Relaxed structures: La3Mg on amorphous Al2O3

The learned potential PET-MAD made the oxide and the electrode by melting and quenching. DFT then relaxed the atoms toward forces of 0.1 eV/Å.

A periodic stack of oxide and electrode (Al58La27Mg9O87), relaxed in r2SCAN:
181
Lattice="10.5 0 0 0 10.5 0 0 0 27.7321" pbc="T T T"
O 8.574 2.352 0.039
O 8.795 5.594 0.263
O 0.53 6.548 0.263
Al 1.281 2.813 0.402
O 6.136 6.541 0.379
O 8.534 8.167 0.353
O 4.177 10.016 0.445
Al 8.313 10.017 0.532
O 3.082 2.387 0.602
Al 4.395 1.183 0.729
O 1.558 9.218 1.028
O 10.351 3.721 1.116
Al 4.838 5.576 1.117
O 0.75 1.248 1.203
Al 7.141 7.647 1.306
O 3.223 6.197 1.436
Al 10.144 5.438 1.553
O 6.926 9.328 1.723
O 8.879 0.582 1.849
Al 9 2.414 1.795
O 5.443 1.23 2.162
O 7.52 3.202 2.484
O 5.44 4.713 2.494
Al 0.02 0.645 2.728
O 0.808 6.001 2.81
O 6.936 6.785 2.822
Al 1.584 9.187 2.776
Al 7.309 4.939 3.047
Al 2.497 6.262 3.026
Al 6.226 10.301 2.96
O 9.041 5.365 3.079
O 10.351 9.39 3.301
O 1.82 0.342 3.423
O 10.006 2.221 3.376
Al 6.165 2.365 3.372
O 2.397 7.911 3.708
O 3.008 4.878 3.98
O 5.47 9.094 4.055
O 6.881 0.935 4.197
Al 4.82 4.632 4.191
Al 10.245 5.931 4.255
Al 6.257 7.476 4.283
O 4.801 2.87 4.418
O 6.75 4.46 4.682
O 4.913 6.377 4.771
Al 10.239 2.812 5
O 0.42 4.504 5.138
Al 10.033 9.163 5.058
Al 1.994 0.601 5.159
O 0.047 7.409 5.204
O 7.438 7.356 5.493
Al 1.921 7.962 5.519
O 3.738 0.679 5.582
Al 2.174 4.642 5.556
Al 4.797 9.746 5.627
O 0.977 1.866 5.785
O 1.209 9.581 5.751
O 8.994 10.334 5.772
Al 7.469 0.818 5.949
O 8.757 2.658 5.938
O 2.427 6.326 6.145
O 3.644 8.502 6.127
Al 4.473 2.296 6.212
Al 7.357 3.721 6.206
Al 4.15 6.816 6.311
O 6.298 2.303 6.522
O 3.334 3.72 6.481
O 6.277 9.987 6.527
Al 7.068 6.729 7.054
O 7.49 5.032 7.353
O 5.327 6.686 7.55
La 9.95 1.212 7.963
Al 7.202 9.567 8.123
O 7.876 7.847 8.163
La 2.913 3.484 8.95
La 10.089 7.415 9
La 2.841 10.267 8.974
La 6.06 1.559 9.385
La 4.03 7.015 9.689
La 6.999 4.937 9.797
Mg 10.15 4.085 10.315
La 6.586 8.994 11.17
La 10.427 9.852 11.551
Mg 4.867 3.598 11.959
La 1.714 2.379 12.127
La 3.685 9.952 12.113
La 1.684 6.49 12.173
Mg 8.781 6.645 12.222
La 8.082 1.786 12.262
Mg 5.424 6.454 12.844
La 10.02 4.195 13.963
Mg 3.299 4.576 14.458
La 5.087 1.344 14.594
La 7.5 8.815 14.566
La 1.515 0.151 14.711
La 6.649 4.281 15.315
La 3.91 8.261 15.418
La 0.161 7.329 15.453
La 8.787 1.228 15.969
Mg 1.52 3.092 16.255
Mg 6.751 6.972 17.263
Mg 3.854 1.984 17.542
Mg 5.838 10.043 17.675
La 1.902 9.667 17.764
La 3.402 5.563 17.877
La 9.77 5.327 18.095
La 9.038 9.236 18.748
La 7.217 2.598 18.761
La 0.425 1.926 19.08
O 4.522 5.029 20.044
O 1.79 5.716 20.213
O 9.485 7.011 20.309
O 7.52 4.371 20.517
Al 6.12 5.366 20.689
O 6.149 1.905 20.767
O 6.516 7.067 20.914
Al 6.734 0.143 21.014
O 7.974 9.332 20.984
Al 0.414 6.353 21.114
Al 3.207 5.293 21.164
Al 9.036 3.663 21.306
Al 8.204 7.656 21.374
O 5.089 9.711 21.738
Al 5.247 7.966 21.858
O 3.792 6.858 21.981
O 10.269 4.895 22.092
Al 6.223 2.972 22.17
O 5.747 4.731 22.434
O 1.062 7.434 22.369
O 2.661 4.221 22.531
O 7.97 3.02 22.722
O 6.843 0.598 22.843
O 8.796 7.359 23.036
Al 4.939 0.354 23.107
O 4.827 2.212 23.194
Al 1.002 4.549 23.33
Al 2.584 6.969 23.37
O 6.098 7.564 23.37
O 2.825 0.713 23.569
Al 2.901 2.567 23.612
Al 7.915 1.626 23.794
Al 5.559 5.892 23.757
Al 10.437 7.417 23.901
O 1.127 2.921 23.971
O 3.023 8.476 24.247
O 1.215 6.051 24.284
O 0.325 9.204 24.373
O 3.99 6.155 24.506
Al 7.672 7.498 24.459
Al 2.028 9.917 24.527
O 9.413 1.13 24.612
O 5.1 0.169 24.892
O 7.789 9.254 24.975
O 6.873 2.118 25.136
O 6.772 5.967 25.095
Al 5.102 1.941 25.165
Al 10.492 2.479 25.246
O 3.634 2.946 25.245
Al 9.427 9.931 25.247
O 9.344 7.227 25.447
Al 4.042 7.634 25.471
O 9.668 3.92 25.647
Al 6.292 9.756 25.867
O 5.499 8.255 26.08
O 2.046 10.052 26.325
O 0.892 1.891 26.604
Al 6.261 5.443 26.69
Al 7.022 2.114 26.947
O 7.06 3.967 26.939
O 2.965 7.465 26.871
Al 3.595 3.443 26.951
O 9.744 10.094 26.983
O 7.078 0.241 27.129
O 5.179 2.071 27.055
Al 8.835 4.015 27.138
O 4.616 4.87 27.225
Al 9.53 7.026 27.173
O 2.053 4.352 27.297
Al 0.804 0.266 27.462
Al 2.172 6.071 27.641
Al 2.868 9.103 27.606

A periodic stack of oxide and electrode (Al58La27Mg9O87), relaxed in r2SCAN:
181
Lattice="10.5 0 0 0 10.5 0 0 0 27.388" pbc="T T T"
O 9.89 0.83 0.143
O 7.153 2.456 0.374
O 6.986 7.576 0.469
O 2.258 9.826 0.632
Al 2.255 7.977 0.7
Al 8.218 1.091 0.848
O 2.585 1.698 0.756
O 4.174 8.084 0.921
Al 0.392 9.989 0.944
O 0.415 3.212 1.218
O 5.143 3.635 1.154
Al 6.977 4.178 1.151
Al 1.509 4.716 1.355
O 2.336 6.388 1.496
O 0.609 8.283 1.612
O 10.426 5.416 1.974
O 6.646 5.687 2.244
Al 7.19 7.353 2.238
Al 2.588 0.623 2.252
Al 9.76 3.807 2.386
O 8.557 0.708 2.511
O 8.027 3.764 2.501
O 0.827 0.399 2.557
Al 4.155 3.374 2.615
Al 10.474 7.03 2.643
Al 4.445 8.411 2.628
O 2.672 4.336 2.732
O 8.779 7.462 3.037
O 6.172 8.68 2.951
O 3.734 1.73 3.217
Al 2.716 6.046 3.165
O 3.306 9.581 3.312
Al 9.949 1.01 3.518
O 4.155 6.909 3.601
O 10.082 2.799 3.815
Al 7.021 4.692 3.82
O 5.223 4.072 3.92
O 1.241 6.681 3.904
O 9.139 5.346 4.624
Al 6.36 9.545 4.581
O 5.912 0.728 4.829
O 6.789 6.329 4.765
Al 8.48 7.01 4.822
Al 4.072 1.624 5.03
O 7.54 3.414 5.085
Al 5.158 6.901 5.118
O 9.9 0.327 5.186
Al 9.293 3.703 5.163
O 7.796 8.796 5.248
Al 3.255 9.291 5.201
O 2.947 3.279 5.289
O 4.973 8.664 5.338
Al 4.485 4.109 5.567
Al 1.063 6.914 5.648
O 9.963 7.684 5.697
O 3.025 0.435 5.803
Al 6.769 2.005 5.803
O 2.352 8.044 6.011
Al 9.324 9.322 5.967
O 5.15 2.619 6.244
O 4.469 5.719 6.192
O 10.378 3.096 6.416
Al 1.609 3.673 6.393
O 1.483 5.443 6.536
Al 9.869 1.209 6.914
O 8.011 1.459 6.882
Al 2.205 0.872 7.582
O 9.385 9.891 7.603
O 2.254 2.769 7.785
La 3.153 6.536 8.168
La 7.436 0.194 8.89
Mg 0.224 10.079 9.204
La 4.151 2.651 9.412
La 0.458 3.164 9.483
La 3.695 9.621 9.842
Mg 7.476 3.737 10.171
La 6.081 7.217 10.657
Mg 1.12 7.528 10.793
La 2.886 4.776 11.817
Mg 8.873 8.659 11.905
La 5.64 0.612 12.133
La 1.757 0.717 12.158
La 8.753 1.448 12.319
La 6.148 4.921 12.786
La 9.915 5.121 12.807
La 3.919 8.047 13.21
Mg 0.71 8.08 13.758
Mg 4.225 2.711 14.359
La 6.806 7.87 14.639
La 0.867 2.582 15.292
La 7.956 3.492 15.343
Mg 6.196 0.569 15.452
La 2.397 5.636 15.725
La 9.587 9.957 15.831
La 2.9 10.376 15.868
Mg 9.587 6.657 15.979
La 5.849 5.105 16.674
Mg 4.262 7.913 17.274
La 4.126 2.385 17.758
La 7.548 8.49 18.169
La 7.552 1.792 18.252
La 9.902 4.689 18.636
La 1.074 1.446 18.774
La 0.676 7.873 19.361
Al 3.568 9.602 19.402
La 3.379 5.822 19.795
O 7.487 0.101 20.047
O 5.306 1.802 19.983
O 1.98 10.064 20.18
O 8.411 8.203 20.333
O 0.22 3.483 20.643
O 2.71 2.41 20.705
Al 9.253 2.47 20.826
Al 6.058 0.547 20.949
O 10.135 0.829 20.896
O 4.986 4.355 20.86
O 4.787 9.78 20.896
Al 8.874 9.855 20.9
Al 4.388 2.747 21.151
O 5.164 6.918 21.199
Al 8.79 6.687 21.251
Al 0.981 10.358 21.547
Al 1.609 3.385 21.651
O 10.48 8.927 21.714
Al 5.877 5.471 21.834
O 7.622 5.276 21.874
O 2.517 4.827 22.038
Al 4.729 8.384 21.969
O 6.432 1.377 22.465
O 8.797 2.636 22.604
O 8.488 10.132 22.626
O 8.491 7.416 22.921
O 4.28 2.841 22.989
Al 8.52 4.323 23.079
O 1.487 0.139 23.215
O 3.392 8.544 23.169
O 1.169 2.824 23.336
Al 3.64 4.484 23.343
Al 9.549 8.796 23.325
O 5.839 8.586 23.36
Al 8.122 1.156 23.466
O 5.203 5.321 23.525
O 9.945 4.981 23.906
Al 5.519 1.928 23.961
Al 2.005 9.146 24.034
Al 7.27 7.936 24.112
Al 0.825 1.379 24.326
O 0.534 8.232 24.255
Al 0.904 4.203 24.41
O 4.825 0.444 24.519
Al 4.499 9.255 24.485
O 7.653 4.295 24.622
O 9.684 0.824 24.655
O 2.522 4.913 24.686
O 7.051 1.35 24.887
O 8.493 8.94 24.93
Al 6.014 5.022 25.129
O 6.893 6.679 25.315
O 5.301 3.37 25.541
O 2.925 9.561 25.47
Al 9.11 4.613 25.688
O 1.79 1.509 25.802
O 0.079 3.566 25.891
Al 0.3 7.641 25.908
O 5.527 8.925 25.921
Al 6.146 0.153 25.968
Al 9.159 10.266 26.072
O 9.596 6.388 26.183
Al 2.935 5.594 26.292
O 4.658 6.054 26.333
O 1.907 7.099 26.491
Al 3.01 0.468 26.733
Al 7.953 6.666 26.728
O 10.382 9.11 26.743
O 4.828 0.922 27.001
Al 5.333 7.589 27.033
O 7.597 10.417 27.022
Al 5.447 2.567 27.138
O 7.822 4.937 27.127
Al 1.268 2.637 27.159
O 2.265 4.267 27.218

A periodic stack of oxide and electrode (Al58La27Mg9O87), relaxed in r2SCAN:
181
Lattice="10.5 0 0 0 10.5 0 0 0 28.0377" pbc="T T T"
O 2.573 6.72 0.059
O 6.248 0.144 0.328
O 8.268 8.436 0.255
O 0.67 1.317 0.376
O 8.273 2.272 0.671
O 5.666 7.537 0.733
Al 6.434 5.977 0.855
Al 6.616 8.973 0.943
Al 9.414 7.231 0.992
Al 2.291 1.405 1.188
Al 9.85 1.973 1.437
O 4.931 5.109 1.533
Al 3.461 6.255 1.54
Al 1.862 8.848 1.582
Al 7.131 1.118 1.727
O 7.979 6.383 1.82
O 0.401 7.789 1.91
O 2.976 2.782 2.052
O 5.886 2.265 2.185
O 2.015 0.001 2.342
Al 4.658 3.45 2.396
O 2.181 5.366 2.486
O 3.164 7.865 2.453
O 6.886 9.722 2.524
O 8.829 0.954 2.563
O 0.193 3.065 2.562
Al 0.988 6.502 3.124
Al 2.158 3.612 3.438
O 9.979 5.721 3.427
Al 8.256 6.014 3.511
Al 9.921 3.876 3.984
O 3.969 4.054 3.957
Al 1.799 0.317 4.085
O 8.088 4.359 4.18
Al 6.837 9.115 4.155
Al 9.094 0.812 4.262
Al 3.424 8.021 4.265
O 7.736 7.485 4.402
O 2.383 1.909 4.518
O 1.602 7.36 4.535
O 5.227 8.62 4.641
O 0.107 10.355 4.616
O 1.049 4.245 4.764
O 2.851 9.643 4.882
O 9.653 2.323 4.968
O 7.612 0.075 5.104
Al 4.282 4.908 5.483
O 3.961 6.699 5.506
Al 7.484 4.281 5.922
Al 3.439 2.107 5.967
O 5.88 4.82 6.013
Al 8.167 7.149 6.149
Al 0.896 7.362 6.144
O 5.108 1.631 6.165
O 9.698 8.048 6.173
Al 5.141 7.866 6.287
Al 10.322 9.709 6.265
Al 6.743 1.162 6.495
O 3.125 3.853 6.463
Al 1.375 4.33 6.511
O 8.561 5.527 6.534
O 7.79 2.636 6.64
Al 2.876 9.758 6.671
Al 9.558 2.234 6.767
O 6.761 7.817 6.941
O 1.318 8.959 6.932
O 2.744 0.93 7.136
O 1.123 5.967 7.102
O 9.781 0.533 7.213
O 4.244 8.947 7.34
O 0.293 3.277 7.414
O 6.72 0.455 8.138
La 4.428 0.926 8.929
La 10.476 6.356 9.305
La 6.923 8.508 9.267
La 0.013 10.251 9.582
Al 7.545 1.147 9.789
La 0.475 3.011 9.912
Mg 7.517 4.121 10.007
La 3.902 4.601 10.206
Mg 3.251 8.107 10.23
Mg 5.835 2.48 11.971
La 7.829 9.223 12.088
La 5.811 6.34 12.234
La 9.384 5.832 12.278
Mg 8.915 2.011 12.395
Mg 0.902 8.771 12.396
La 1.993 1.955 12.452
La 2.237 5.802 12.516
La 4.326 10.039 12.658
La 3.937 3.954 14.53
La 7.222 4.067 14.807
La 10.438 3.609 14.961
La 10.225 10.476 14.992
La 6.598 1.065 15.246
La 9.799 7.431 15.237
La 2.976 8.055 15.26
La 6.145 7.721 15.365
Mg 2.963 0.933 15.94
La 1.575 5.616 16.86
Mg 5.366 3.444 17.523
La 9.041 2.473 17.668
Mg 8.36 5.811 17.693
Mg 8.054 9.314 17.746
La 1.033 9.405 18.297
La 2.01 2.462 18.828
La 4.771 6.574 19.082
La 4.907 0.244 19.21
O 0.28 0.912 19.689
Al 8.897 0.544 20.086
La 0.348 5.906 20.296
Al 8.315 3.068 20.735
O 1.663 9.142 20.726
O 3.132 6.561 20.992
O 6.075 6.722 21.234
O 4.508 8.993 21.162
O 9.696 9.851 21.238
Al 0.843 0.166 21.313
O 8.885 6.904 21.279
O 5.504 1.545 21.531
O 9.617 3.999 21.516
O 7.028 4.172 21.512
Al 2.934 8.264 21.504
Al 3.409 1.786 21.623
O 3.959 3.651 21.624
O 8.157 1.466 21.707
O 1.404 1.971 21.841
Al 7.503 5.879 21.778
Al 5.64 3.253 22.035
Al 8.914 8.53 21.991
O 1.462 4.836 22.145
Al 3.151 5.165 22.095
Al 5.788 8.225 22.062
O 7.253 9.251 22.162
Al 6.79 0.538 22.352
Al 0.5 3.416 22.352
O 0.978 10.424 23.175
O 2.514 8.049 23.253
O 3.332 1.49 23.451
O 7.675 6.398 23.539
O 9.974 8.075 23.481
O 3.822 5.535 23.687
O 5.875 0.345 23.84
O 5.638 3.211 23.808
O 5.334 7.962 23.777
Al 1.601 1.397 23.928
Al 1.06 8.855 23.937
O 0.473 2.855 24.041
Al 9.276 6.668 24.274
Al 4.778 1.727 24.525
Al 3.585 7.16 24.481
Al 4.803 4.475 24.799
Al 6.605 7.107 24.918
O 10.115 5.391 25.079
Al 5.302 9.556 25.06
O 3.83 3.152 25.5
Al 0.029 3.712 25.494
O 5.622 5.817 25.527
O 1.316 9.131 25.623
O 2.188 6.672 25.668
O 3.995 8.451 25.73
O 6.789 8.808 25.712
O 1.55 1.316 25.781
O 8.436 7.076 25.846
O 4.697 0.529 25.895
O 9.037 3.655 26.429
O 9.55 10.091 26.519
Al 2.575 2.572 26.557
Al 8.366 8.865 26.554
O 1.414 3.996 26.662
Al 8.91 5.491 26.691
Al 2.513 8.218 26.666
Al 0.74 10.458 26.803
O 6.128 2.596 26.934
Al 1.456 5.782 27.028
Al 5.177 1.244 27.424
Al 7.604 3.26 27.435
O 7.436 5.069 27.702
O 10.223 6.176 27.741
O 3.425 1.66 27.864
O 1.916 9.383 27.946

A periodic stack of oxide and electrode (Al58La27Mg9O87), relaxed in r2SCAN:
181
Lattice="10.5 0 0 0 10.5 0 0 0 26.7785" pbc="T T T"
O 8.81 5.553 0.045
Al 7.712 6.923 0.304
O 8.196 0.54 0.449
O 5.91 6.699 0.405
O 5.079 3.23 0.467
Al 4.979 5.167 0.598
O 3.715 8.497 0.645
O 3.184 5.554 1.036
O 4.516 0.65 1.117
Al 0.98 2.214 1.175
Al 2.132 7.459 1.236
Al 6.645 3.089 1.265
O 6.831 9.055 1.25
O 0.644 6.232 1.548
Al 5.279 8.13 1.53
Al 2.923 10.162 1.49
O 1.639 3.632 1.944
O 6.282 4.685 1.931
O 8.573 7.144 1.867
O 1.52 9.058 1.977
Al 8.54 0.961 2.11
O 2.108 1.167 2.115
O 9.981 2.001 2.279
O 6.867 1.68 2.373
O 9.216 9.869 2.493
Al 2.074 5.262 2.646
Al 8.001 8.61 2.568
Al 5.314 0.687 2.796
O 4.699 9.438 2.861
Al 9.846 6.249 2.987
O 5.926 7.282 2.999
Al 2.716 2.632 3.138
O 2.745 7 3.051
Al 0.261 9.278 3.224
Al 6.615 5.683 3.32
O 3.405 4.295 3.465
O 4.24 1.806 3.664
Al 10.481 1.675 3.944
O 0.669 5.348 3.938
O 8.311 5.534 3.889
O 10.05 7.795 3.929
Al 5.763 8.802 4.25
O 7.583 8.684 4.307
O 1.472 2.44 4.433
O 0.365 0.006 4.471
O 5.982 0.177 4.56
O 8.818 1.399 4.576
Al 3.225 7.443 4.722
O 5.914 5.04 4.837
Al 4.177 4.602 5.008
Al 7.295 1.07 5.42
Al 4.572 1.69 5.442
O 4.803 7.92 5.377
Al 8.82 7.854 5.36
Al 1.203 5.394 5.597
O 2.984 5.846 5.57
O 2.287 8.619 5.636
Al 7.781 5.292 5.727
O 3.67 3.2 5.942
Al 9.77 0.207 5.986
O 3.176 0.804 6.146
O 6.145 2.194 6.095
Al 2.012 2.292 6.152
O 8.748 3.924 6.408
O 9.916 8.934 6.383
O 1.132 3.913 6.583
O 8.134 0.314 6.765
O 0.281 1.534 6.756
O 0.691 6.559 6.837
Al 1.028 8.305 6.839
Al 3.253 9.695 6.938
Al 10.084 3.236 7.374
La 5.472 7.122 7.792
O 1.667 9.581 7.927
La 6.76 3.386 8.085
La 9.039 6.641 8.296
La 2.361 5.065 8.517
La 6.989 10.137 8.806
La 0.543 0.71 9.324
Mg 3.941 1.895 9.74
La 3.184 8.662 9.916
Mg 9.867 3.803 10.201
Mg 7.558 5.612 11.103
Mg 4.587 4.947 11.201
La 1.374 6.431 11.327
La 6.981 2.127 11.492
La 9.411 8.6 11.721
Mg 2.067 3.214 11.83
La 5.793 8.256 12.18
La 3.3 0.076 12.529
Mg 10.22 1.494 12.73
La 9.743 5.37 13.761
La 2.807 5.88 14.295
La 1.11 9.085 14.254
La 7.493 10.057 14.278
La 5.029 2.396 14.403
La 6.432 5.682 14.462
Mg 8.457 2.635 15.303
La 1.687 2.413 15.406
Mg 4.583 8.678 15.436
Mg 8.846 7.6 16.25
La 0.258 4.41 17.236
La 4.053 4.381 17.213
La 9.986 0.232 17.345
La 3.3 0.386 17.456
La 6.911 0.677 17.793
La 2.085 7.457 17.76
La 7.199 4.547 17.876
La 6.15 7.905 18.535
Al 9.246 7.168 18.959
O 9.407 5.368 19.198
O 10.484 0.201 19.804
O 2.841 0.356 19.88
O 1.564 8.035 20.124
O 7.75 1.142 20.297
O 8.505 8.015 20.311
Al 1.426 9.806 20.268
O 7.496 3.796 20.371
Al 9.117 4.39 20.61
Al 9.459 1.266 20.694
O 5.002 2.651 20.77
O 10.218 2.945 20.821
Al 3.568 1.558 20.891
O 5.913 7.628 20.93
Al 6.723 2.373 21.01
O 2.687 3.045 21.282
O 0.82 5.522 21.269
Al 1.165 3.802 21.541
Al 2.037 6.917 21.5
O 3.458 5.689 21.627
Al 7.427 8.157 21.643
Al 4.242 4.077 21.732
O 3.467 8.111 21.916
Al 4.783 6.872 22.053
O 1.52 10.059 22.092
O 8.983 5.033 22.239
O 5.779 5.126 22.235
O 4.004 0.685 22.438
O 9.364 0.658 22.429
Al 3.176 9.62 22.675
O 6.598 1.778 22.769
Al 7.422 5.43 22.89
O 6.994 9.413 22.88
Al 0.029 5.672 23.068
O 7.678 7.132 23.071
Al 0.369 0.228 23.215
Al 7.729 0.463 23.202
O 1.148 7.147 23.181
O 0.947 4.087 23.263
O 4.435 3.465 23.462
Al 4.931 1.766 23.559
O 5.219 6.92 23.868
O 1.119 1.547 24.165
Al 5.174 5.043 24.212
Al 6.63 8.077 24.288
O 3.037 9.07 24.365
O 6.977 4.8 24.523
Al 1.464 8.151 24.619
Al 0.571 3.21 24.703
O 9.774 5.708 24.676
O 0.449 9.659 24.655
O 9.327 3 24.828
O 7.997 0.47 24.913
O 4.579 1.063 25.138
O 5.752 9.273 25.449
Al 8.455 4.438 25.475
Al 1.171 0.513 25.625
O 4.181 4.974 25.673
O 7.871 8.096 25.729
Al 4.054 9.689 25.719
Al 8.743 1.72 26.005
O 1.011 4.454 26.001
O 1.312 7.329 26.18
Al 7.328 9.763 26.309
Al 0.066 5.968 26.374
O 2.562 2.605 26.511
Al 2.68 4.378 26.521
O 2.547 10.448 26.483
O 0.08 1.519 26.56
Al 4.137 1.863 26.657
O 7.826 3.109 26.745

A periodic stack of oxide and electrode (Al58La27Mg9O87), relaxed in r2SCAN:
181
Lattice="10.5 0 0 0 10.5 0 0 0 26.5457" pbc="T T T"
Al 7.481 4.408 0.025
O 10.493 10.092 0.101
O 7.971 8.522 0.347
Al 10.36 3.344 0.48
O 2.185 5.965 0.7
Al 0.527 6.341 0.799
O 7.352 5.921 0.929
O 9.474 1.878 1.103
O 1.645 3.184 1.15
O 4.813 1.715 1.344
O 6.968 3.382 1.348
O 4.462 4.612 1.284
Al 7.691 1.764 1.429
O 10.217 4.897 1.523
O 2.72 9.492 1.52
Al 10.291 0.392 1.675
Al 5.264 10.366 1.672
O 7.008 0.17 1.79
Al 5.333 3.238 2.032
O 5.852 8.522 2.038
Al 7.617 9.002 2.015
Al 3.112 5.462 2.057
O 0.485 7.653 2.102
O 1.237 0.997 2.369
Al 2.101 8.236 2.555
Al 7.369 5.952 2.701
O 9.196 9.856 2.736
O 3.394 7.083 2.812
Al 1.736 2.77 2.903
O 8.178 7.518 2.958
Al 2.702 0.228 3.077
O 8.042 1.941 3.316
Al 9.971 4.687 3.283
Al 5.042 7.565 3.27
O 4.475 10.432 3.267
O 2.513 4.489 3.447
O 8.241 4.65 3.473
O 5.827 5.995 3.509
Al 9.833 7.717 3.508
O 0.213 3.179 3.744
O 5.707 3.339 3.74
O 1.888 9.348 3.946
O 2.791 1.805 3.969
Al 8.467 0.438 4.134
O 10.341 6.118 4.177
Al 7.534 3.297 4.437
O 5.205 8.439 4.787
Al 5.309 10.234 4.844
O 10.105 0.524 4.932
Al 5.231 4.643 4.876
O 7.019 0.096 5.045
O 10.151 8.329 5.133
Al 10.412 2.238 5.251
Al 2.622 4.893 5.268
O 4.053 5.98 5.34
Al 0.766 9.678 5.338
Al 3.043 1.975 5.723
O 8.793 2.754 5.711
O 3.81 3.609 5.81
O 6.705 4.318 5.801
O 4.163 0.537 5.967
Al 10.447 6.644 5.993
Al 4.84 7.367 6.137
O 1.365 2.545 6.182
O 1.349 5.501 6.281
O 1.739 10.179 6.679
O 9.079 5.868 6.86
O 6.195 6.727 7.004
Al 7.362 5.347 7.214
O 3.9 8.365 7.176
Al 3.43 10.086 7.457
La 7.541 1.697 7.598
La 0.096 3.98 8.021
Mg 0.758 0.187 8.381
La 4.364 3.858 8.502
La 2.03 7.192 8.575
La 9.37 7.561 8.965
La 5.377 7.347 9.272
La 5.071 0.948 10.133
Mg 9.309 1.003 10.427
La 7.542 4.368 10.387
La 2.268 9.116 11.091
La 2.15 2.088 11.166
La 2.044 5.431 11.168
La 7.307 8.904 11.512
La 4.902 4.374 12.286
Mg 10.031 7.2 12.264
La 9.724 3.678 12.466
La 0.516 0.367 13.454
La 7.437 0.989 13.631
Mg 7.472 5.986 13.562
La 4.321 0.586 13.682
La 5.012 8.152 14.188
Mg 1.945 3.355 14.422
La 2.116 6.901 14.537
La 8.924 8.45 15.191
Mg 8.434 3.976 15.548
La 4.978 3.957 15.613
Mg 9.663 1.396 16.229
La 2.692 10.465 16.605
Mg 6.254 10.15 16.82
Mg 10.281 5.876 16.859
La 6.888 6.292 17.718
La 1.606 3.094 17.848
La 10.05 9.232 18.027
La 2.829 7.033 18.281
La 7.225 2.631 18.463
Al 4.459 4.156 18.797
Al 10.084 4.969 19.391
O 4.31 8.294 19.523
O 3.153 3.31 19.725
O 5.994 4.369 19.78
Al 5.484 9.6 19.888
O 7.058 6.908 20.105
O 9.808 8.396 20.236
O 0.378 3.555 20.339
O 8.326 2.115 20.412
O 7.298 9.675 20.42
O 2.058 7.342 20.473
Al 8.14 8.137 20.755
O 1.113 1.362 20.92
Al 6.046 5.708 20.914
O 10.175 5.839 21.008
Al 9.972 2.042 21.139
Al 2.135 2.953 21.09
Al 0.465 7.416 21.131
Al 7.611 0.719 21.269
O 4.404 6.135 21.32
Al 3.637 7.975 21.262
O 5.055 9.181 21.674
O 5.958 1.141 21.792
O 9.3 0.445 21.865
O 2.497 9.408 22.009
Al 1.878 0.483 22.206
O 2.076 4.459 22.209
Al 0.278 4.65 22.173
O 3.038 1.824 22.304
O 8.296 7.806 22.478
O 6.668 5.648 22.639
Al 4.72 2.011 22.689
O 10.199 3.006 22.668
Al 3.54 5.375 22.723
O 4.901 3.738 22.861
O 0.522 7.593 22.938
O 3.209 7.292 23.03
Al 5.717 9.993 23.111
Al 6.961 7.228 23.41
Al 9.304 10.222 23.436
Al 1.935 8.541 23.46
O 7.424 10.445 23.515
Al 6.403 4.215 23.625
O 7.704 3.016 23.74
O 9.933 5.239 23.696
O 0.906 10.45 23.683
Al 9.611 7.024 24.034
O 5.653 8.294 23.995
O 5.059 0.968 24.15
Al 9.477 3.526 24.209
Al 7.577 1.407 24.545
O 3.799 5.543 24.513
O 9.431 8.841 24.466
O 9.332 1.121 24.658
Al 4.153 7.373 24.657
O 7.821 6.743 24.86
O 2.807 8.605 25.095
Al 0.511 0.816 25.247
O 0.688 2.726 25.433
O 6.2 4.464 25.378
O 3.963 3.021 25.746
O 2.23 0.819 25.927
O 9.018 3.897 25.933
Al 5.058 1.469 25.979
Al 4.552 4.896 25.976
O 10.307 7.079 25.956
O 6.872 1.578 26.115
O 5.127 6.835 26.125
Al 2.346 2.571 26.189
Al 9.562 8.67 26.153
Al 6.864 7.198 26.308
Al 3.037 9.804 26.361
O 4.73 10.225 26.496
